Relaxed structures: Pm-3m YbIn(110) on I41/amd TiO2(101)

2 cells of YbIn(110) on 2 of TiO2(101), with [001] along [010]; the film is strained by +1.2% and −3.2% in the plane and −0.4% along its normal. The learned potential PET-MAD placed the film on the substrate, for up to three pairs of terminations. DFT then relaxed up to 6 Å on each side of the interface, with the rest of the substrate held and the rest of the film rigid, and the same atoms of each slab alone.

The interface (10 In, 48 O, 24 Ti and 10 Yb atoms), relaxed in r2SCAN+rVV10:
92
Lattice="3.7853 0 0 0 10.2416 0 0 0 48" pbc="T T F"
O 3.781 0.949 7.256
O 1.888 6.07 7.256
O 1.89 3.062 7.889
O 3.783 8.183 7.889
Ti 3.782 2.561 8.111
Ti 1.889 7.681 8.111
O 3.782 4.516 8.66
Ti 1.884 4.893 8.678
O 1.89 9.636 8.66
Ti 3.777 10.013 8.678
O 3.784 1.625 9.62
O 1.891 6.746 9.62
O 1.891 4.502 10.717
O 3.784 9.622 10.717
Ti 0.004 1.137 11.514
Ti 1.897 6.258 11.514
O 1.893 1.54 11.64
O 0 6.661 11.64
O 0 3.019 12.196
O 1.893 8.139 12.196
Ti 1.893 3.386 12.342
Ti 0 8.506 12.342
O 0 0.108 13.075
O 1.893 5.229 13.075
O 1.893 3.053 14.246
O 0 8.174 14.246
Ti 1.893 4.897 14.98
Ti 0 10.018 14.98
O 1.893 0.143 15.126
O 0 5.264 15.126
O 0 1.62 15.713
O 1.893 6.74 15.713
Ti 1.893 1.986 15.859
Ti 0 7.107 15.859
O 1.893 3.83 16.592
O 0 8.951 16.592
O 1.893 1.654 17.764
O 0 6.775 17.764
Ti 1.893 3.498 18.497
Ti 0 8.618 18.497
O 0 3.865 18.643
O 1.893 8.985 18.643
O 0 0.221 19.23
O 1.893 5.341 19.23
Ti 1.893 0.588 19.376
Ti 0 5.708 19.376
O 1.893 2.431 20.11
O 0 7.552 20.11
O 1.893 0.255 21.281
O 0 5.376 21.281
Ti 1.893 2.099 22.014
Ti 0 7.219 22.014
O 0 2.443 22.18
O 1.891 7.563 22.18
O 1.892 3.941 22.725
O 0 9.062 22.724
Ti 0.001 4.292 22.83
Ti 1.891 9.413 22.828
O 1.893 1.019 23.688
O 3.782 6.139 23.688
O 3.779 3.872 24.743
O 1.896 8.993 24.74
Ti 1.893 0.625 25.531
Ti 3.778 5.742 25.533
O 3.783 0.802 26.002
O 1.887 5.926 26.001
Ti 3.747 2.795 26.229
Ti 1.923 7.918 26.221
O 1.858 2.448 26.414
O 0.026 7.57 26.406
O 3.714 4.472 27.189
O 1.954 9.587 27.189
Yb 0.085 9.834 28.249
Yb 1.796 4.707 28.258
In 2.931 2.152 29.687
In 2.823 7.253 29.688
In 2.895 4.707 31.618
In 2.859 9.829 31.628
Yb 1.004 2.151 32.148
Yb 0.964 7.273 32.148
In 2.876 2.152 34.733
Yb 0.983 4.712 34.733
In 2.876 7.273 34.733
Yb 0.983 9.833 34.733
Yb 0.984 2.151 37.329
Yb 0.984 7.272 37.329
In 2.878 4.71 37.778
In 2.878 9.831 37.778
In 2.873 2.159 39.98
In 2.873 7.28 39.98
Yb 0.984 4.718 40.52
Yb 0.984 9.839 40.52

The strained slab of Pm-3m YbIn(110) alone (10 In and 10 Yb atoms), relaxed in r2SCAN+rVV10:
20
Lattice="3.7853 0 0 0 10.2416 0 0 0 25.6" pbc="T T F"
Yb 0.969 4.803 7.315
Yb 0.969 9.923 7.315
In 2.862 2.242 7.464
In 2.862 7.363 7.464
In 2.862 4.8 10.008
In 2.862 9.921 10.008
Yb 0.969 2.24 10.129
Yb 0.969 7.361 10.129
In 2.862 2.241 12.772
Yb 0.969 4.801 12.772
In 2.862 7.361 12.772
Yb 0.969 9.922 12.772
Yb 0.97 2.24 15.368
Yb 0.97 7.361 15.368
In 2.864 4.798 15.817
In 2.864 9.919 15.817
In 2.859 2.248 18.02
In 2.859 7.369 18.02
Yb 0.97 4.807 18.56
Yb 0.97 9.928 18.56
